Relaxed point defects in LiAl2SbTe2 (I-4m2)

Each is one defect in a periodic cell, named by the atoms that it adds and removes. Nearby atoms may have rearranged, and its site needn't be the most stable one. Unless it was free, the lattice is the bulk crystal's, which may come from another functional.

Al in place of one Li atom (Al19Li8Sb9Te18, charge +1, atomic moments summing to 0.4 μB), relaxed in r2SCAN+rVV10:
54
Lattice="12.8937 0 0 0 12.8937 0 6.4468 6.4468 9.5397" pbc="T T T"
Li 4.284 8.542 0.001
Li 4.312 12.844 0.049
Li 8.54 12.86 0.015
Te 4.351 2.136 1.639
Te 8.606 2.136 1.643
Te 12.925 2.098 1.584
Te 8.639 10.718 1.643
Te 4.337 6.42 1.67
Te 8.616 6.425 1.667
Te 12.919 6.42 1.675
Te 4.364 10.696 1.657
Te 13.002 10.699 1.696
Al 2.187 6.455 3.212
Al 6.473 6.464 3.224
Al 10.754 6.457 3.211
Al 6.496 10.751 3.21
Al 10.744 10.753 3.216
Al 2.232 15.024 3.207
Al 6.472 15.046 3.223
Al 10.713 15.031 3.208
Al 2.267 10.712 3.263
Sb 6.45 4.314 4.774
Sb 10.754 4.309 4.768
Sb 15.046 4.302 4.756
Sb 6.446 8.617 4.776
Sb 10.747 8.602 4.777
Sb 15.035 8.592 4.767
Sb 6.453 12.902 4.765
Sb 10.759 12.899 4.762
Sb 15.062 12.896 4.758
Al 4.303 4.299 6.319
Al 12.904 4.309 6.324
Al 12.899 8.637 6.322
Al 4.262 8.715 6.27
Al 8.575 8.681 6.327
Al 4.303 12.944 6.323
Al 8.596 12.921 6.311
Al 12.91 12.921 6.311
Al 8.582 17.162 6.326
Te 17.143 6.558 7.839
Te 8.542 6.481 7.949
Te 12.865 6.475 7.859
Te 8.58 10.8 7.895
Te 12.866 10.786 7.864
Te 17.14 10.813 7.876
Te 8.582 15.055 7.892
Te 12.872 15.065 7.869
Te 17.164 15.087 7.892
Li 10.73 10.733 9.537
Li 14.987 10.731 9.533
Li 19.288 10.761 9.485
Li 14.996 14.996 9.538
Li 19.306 14.99 9.519
Al 19.204 19.207 9.537

Te in place of one Sb atom (Al50Li25Sb24Te51, charge +1), relaxed in r2SCAN+rVV10:
150
Lattice="-10.7447 -10.7447 -9.5397 -10.7447 10.7447 -9.5397 10.7447 -10.7447 -9.5397" pbc="T T T"
Al -8.591 -12.885 -25.403
Al -12.892 -8.591 -25.399
Al -8.588 -8.591 -25.399
Sb -12.888 -6.441 -23.851
Sb -8.59 -10.739 -23.849
Sb -8.591 -6.442 -23.849
Al -6.454 -15.032 -22.289
Al -10.739 -10.742 -22.301
Al -6.444 -10.738 -22.297
Al -15.034 -6.443 -22.297
Al -10.74 -6.439 -22.301
Al -6.444 -6.442 -22.299
Te -2.125 -17.19 -20.759
Te -10.749 -8.593 -20.751
Te -6.45 -12.886 -20.74
Te -2.151 -12.89 -20.744
Te -6.446 -8.591 -20.743
Te -2.151 -8.592 -20.746
Te -15.046 -4.3 -20.739
Te -10.75 -4.299 -20.743
Te -6.452 -4.301 -20.739
Te -2.153 -4.298 -20.743
Li -0.007 -17.205 -19.053
Li -4.307 -12.904 -19.08
Li -0.008 -12.9 -19.076
Li -8.609 -8.603 -19.106
Li -4.304 -8.604 -19.083
Li -0.009 -8.604 -19.08
Li -12.899 -4.319 -19.079
Li -8.61 -4.318 -19.08
Li -4.309 -4.305 -19.079
Li -0.009 -4.31 -19.076
Li -12.906 -0.012 -19.081
Li -8.604 -0.011 -19.08
Li -4.295 -0.003 -19.08
Li -0.008 -0.005 -19.055
Te 0.003 -19.345 -17.407
Te -4.29 -15.047 -17.421
Te 0.004 -15.042 -17.415
Te -8.594 -10.725 -17.403
Te -4.296 -10.748 -17.415
Te 0.004 -10.746 -17.413
Te -12.888 -6.474 -17.396
Te -8.598 -6.474 -17.397
Te -4.295 -6.451 -17.415
Te 0.004 -6.453 -17.412
Te -17.194 -2.151 -17.421
Te -12.895 -2.163 -17.418
Te -8.592 -2.162 -17.418
Te 0.002 -2.156 -17.415
Te -4.29 -2.15 -17.42
Al -2.143 -15.04 -15.863
Al 2.154 -15.04 -15.862
Al -6.425 -10.762 -15.857
Al -2.14 -10.742 -15.858
Al 2.151 -10.741 -15.857
Al -15.055 -6.42 -15.855
Al -10.74 -6.357 -15.896
Al -6.424 -6.419 -15.858
Al -2.14 -6.44 -15.857
Al 2.151 -6.439 -15.855
Al -15.044 -2.129 -15.87
Al -10.741 -2.135 -15.878
Al -6.437 -2.13 -15.871
Al -2.144 -2.141 -15.862
Al -15.038 2.154 -15.87
Al -10.739 2.152 -15.871
Al -6.442 2.153 -15.868
Sb -6.427 -12.906 -14.31
Sb -2.138 -12.891 -14.309
Sb 2.153 -12.891 -14.308
Te -10.741 -8.592 -14.314
Sb -6.428 -8.589 -14.336
Sb -2.147 -8.591 -14.307
Sb 2.157 -8.59 -14.306
Sb -15.053 -4.276 -14.31
Sb -10.738 -4.276 -14.286
Sb -6.427 -4.277 -14.311
Sb -2.14 -4.29 -14.309
Sb 2.152 -4.287 -14.308
Sb -15.039 0.011 -14.311
Sb -10.739 0.003 -14.313
Sb -6.439 0.008 -14.31
Sb -2.143 0.006 -14.31
Sb -15.039 4.3 -14.313
Sb -10.739 4.303 -14.315
Sb -6.437 4.299 -14.311
Al -8.57 -12.909 -12.765
Al -4.279 -12.894 -12.752
Al 0.006 -12.889 -12.752
Al 0.004 -8.59 -12.752
Al -12.909 -4.274 -12.764
Al -8.569 -4.273 -12.764
Al -4.28 -4.289 -12.751
Al 0.005 -4.293 -12.753
Al -12.89 0.009 -12.763
Al -8.589 0.009 -12.763
Al -4.29 0.005 -12.758
Al -12.89 4.299 -12.765
Al -8.588 4.299 -12.765
Al 4.291 -12.893 -12.748
Al -8.509 -8.59 -12.727
Al -4.286 -8.592 -12.745
Al 4.296 -8.589 -12.743
Te -8.626 -10.738 -11.227
Te -4.313 -10.746 -11.203
Te -0.005 -10.742 -11.203
Te 4.305 -10.742 -11.2
Te 8.619 -10.741 -11.222
Te -8.625 -6.447 -11.225
Te -4.313 -6.444 -11.203
Te -0.003 -6.443 -11.202
Te 4.307 -6.44 -11.2
Te -8.6 -2.145 -11.204
Te -4.301 -2.143 -11.2
Te -0.003 -2.144 -11.204
Te -8.601 2.153 -11.207
Te -4.305 2.151 -11.203
Te -8.601 6.448 -11.204
Li -2.154 2.139 -9.564
Li -6.47 -10.749 -9.543
Li -6.469 -6.462 -9.542
Li -2.161 -6.455 -9.542
Li 2.143 -6.453 -9.541
Li 6.451 -6.46 -9.539
Li -6.454 -2.16 -9.539
Li -2.153 -2.149 -9.542
Li 2.137 -2.149 -9.542
Li -6.458 2.14 -9.542
Li -6.455 6.438 -9.539
Te -6.448 -8.601 -7.877
Te -2.147 -8.6 -7.878
Te 2.154 -8.599 -7.878
Te 6.452 -8.599 -7.876
Te -6.45 -4.305 -7.881
Te -2.147 -4.292 -7.88
Te 2.155 -4.291 -7.879
Te -6.444 -0.004 -7.875
Te -2.143 0.018 -7.861
Te -6.444 4.293 -7.873
Al 0.006 -0.082 -6.362
Al -4.297 -4.307 -6.333
Al 0.007 -4.304 -6.34
Al 4.309 -4.307 -6.332
Al -4.31 -0.018 -6.317
Sb -4.307 -2.162 -4.771
Sb -4.307 2.154 -4.793
Sb 0.006 -2.162 -4.749
Al -2.164 -2.165 -3.225
Al -2.228 2.155 -3.18

Al in place of one Li atom (Al51Li24Sb25Te50, charge +2), relaxed in r2SCAN+rVV10:
150
Lattice="-10.7447 -10.7447 -9.5397 -10.7447 10.7447 -9.5397 10.7447 -10.7447 -9.5397" pbc="T T T"
Al -8.502 -12.87 -25.416
Al -8.502 -8.603 -25.416
Sb -8.589 -10.737 -23.865
Sb -12.879 -6.447 -23.887
Sb -8.603 -6.445 -23.885
Al -6.451 -15.012 -22.322
Al -10.741 -10.737 -22.306
Al -6.424 -10.737 -22.306
Al -10.741 -6.454 -22.314
Al -6.45 -6.462 -22.318
Te -6.458 -12.88 -20.757
Te -10.747 -8.597 -20.759
Te -6.459 -8.597 -20.754
Te -15.019 -4.317 -20.763
Te -10.746 -4.312 -20.761
Te -6.469 -4.316 -20.761
Te -2.169 -17.142 -20.713
Te -2.152 -12.874 -20.727
Te -2.153 -8.605 -20.73
Te -2.17 -4.34 -20.715
Li -4.316 -12.884 -19.079
Li -0.001 -12.899 -19.072
Li -8.606 -8.604 -19.079
Li -4.316 -8.611 -19.08
Li -0.001 -8.585 -19.074
Li -12.887 -4.314 -19.079
Li -8.611 -4.315 -19.08
Li -4.347 -4.349 -19.079
Li -17.125 -0.001 -19.018
Li -4.357 -0.002 -19.013
Te 0 -19.335 -17.499
Te 0.001 -2.139 -17.502
Te 0.004 -15.06 -17.41
Te -4.317 -15.016 -17.395
Te -8.6 -10.746 -17.399
Te -4.315 -10.743 -17.395
Te 0.007 -10.738 -17.418
Te -12.88 -6.456 -17.402
Te -8.598 -6.458 -17.404
Te -4.318 -6.471 -17.396
Te 0.003 -6.416 -17.413
Te -17.144 -2.17 -17.445
Te -12.877 -2.151 -17.431
Te -8.606 -2.152 -17.428
Te -4.339 -2.172 -17.444
Al -2.155 -15.022 -15.869
Al 2.166 -15.021 -15.868
Al -10.738 -10.741 -15.852
Al -2.145 -10.737 -15.868
Al 2.157 -10.737 -15.864
Al -2.155 -6.453 -15.871
Al 2.165 -6.453 -15.871
Al -10.738 -6.422 -15.855
Al -14.999 -2.146 -15.864
Al -10.741 -2.137 -15.865
Al -6.481 -2.144 -15.863
Al -2.237 -2.125 -15.876
Al -2.239 2.141 -15.876
Al -14.999 2.157 -15.863
Al -10.742 2.15 -15.867
Al -6.48 2.158 -15.864
Al -6.457 -10.741 -15.845
Al -15.012 -6.451 -15.837
Al -6.463 -6.45 -15.84
Sb -6.45 -12.878 -14.273
Sb -2.14 -12.881 -14.309
Sb 2.151 -12.883 -14.306
Sb -10.737 -8.586 -14.296
Sb -6.449 -8.604 -14.273
Sb -2.14 -8.594 -14.31
Sb 2.153 -8.592 -14.309
Sb -15.034 -4.289 -14.309
Sb -10.741 -4.28 -14.3
Sb -6.445 -4.288 -14.311
Sb -2.133 -4.284 -14.349
Sb 2.14 -4.286 -14.348
Sb -15.027 0.005 -14.319
Sb -10.741 0.006 -14.31
Sb -6.452 0.007 -14.32
Sb -2.149 0.007 -14.326
Sb -15.034 4.299 -14.308
Sb -10.738 4.292 -14.301
Sb -6.444 4.301 -14.311
Al -4.28 -12.899 -12.75
Al 0.005 -12.888 -12.751
Al -4.28 -8.579 -12.75
Al 0.007 -8.588 -12.755
Al -12.891 -4.252 -12.756
Al -8.588 -4.252 -12.758
Al -4.285 -4.267 -12.782
Al 0.005 -4.278 -12.776
Al -12.884 0.005 -12.755
Al -8.595 0.005 -12.756
Al -4.31 0.007 -12.765
Al -12.889 4.263 -12.757
Al -8.586 4.263 -12.758
Al -4.285 4.282 -12.779
Al 4.294 -12.898 -12.748
Al 4.293 -8.58 -12.747
Al -12.869 -8.5 -12.744
Al -8.606 -8.5 -12.743
Te -4.319 -10.74 -11.207
Te 0.004 -10.737 -11.199
Te 4.33 -10.741 -11.203
Te -8.572 -6.397 -11.174
Te -4.274 -6.414 -11.227
Te 0.001 -6.422 -11.224
Te 4.274 -6.414 -11.227
Te -8.589 -2.13 -11.188
Te -4.283 -2.135 -11.217
Te 0.001 -2.134 -11.221
Te -8.589 2.139 -11.191
Te -4.284 2.147 -11.216
Te -8.568 6.404 -11.175
Te -8.594 -10.743 -11.121
Te 8.608 -10.743 -11.119
Li -10.746 -6.375 -9.601
Li -10.745 6.384 -9.607
Al -10.738 -10.737 -9.538
Li -2.157 -10.746 -9.548
Li 2.159 -10.746 -9.546
Li -6.401 -6.398 -9.539
Li -2.141 -6.432 -9.543
Li 2.135 -6.434 -9.543
Li 6.396 -6.399 -9.542
Li -6.432 -2.14 -9.537
Li -2.146 -2.145 -9.539
Li 2.141 -2.147 -9.542
Li -6.433 2.135 -9.537
Li -2.148 2.142 -9.537
Li -6.401 6.396 -9.538
Te -6.399 -8.57 -7.906
Te -2.133 -8.588 -7.892
Te 2.139 -8.589 -7.888
Te 6.405 -8.568 -7.906
Te -6.415 -4.271 -7.851
Te -2.135 -4.284 -7.863
Te 2.146 -4.285 -7.864
Te -6.422 0.001 -7.854
Te -2.135 0.002 -7.857
Te -6.415 4.274 -7.852
Al -4.266 -4.285 -6.298
Al 0.007 -4.311 -6.315
Al 4.281 -4.284 -6.302
Al -4.278 0.005 -6.304
Sb 0.007 -2.149 -4.754
Sb -4.283 -2.133 -4.731
Sb -4.285 2.141 -4.731
Al -2.124 -2.237 -3.204
Al 2.139 -2.238 -3.204
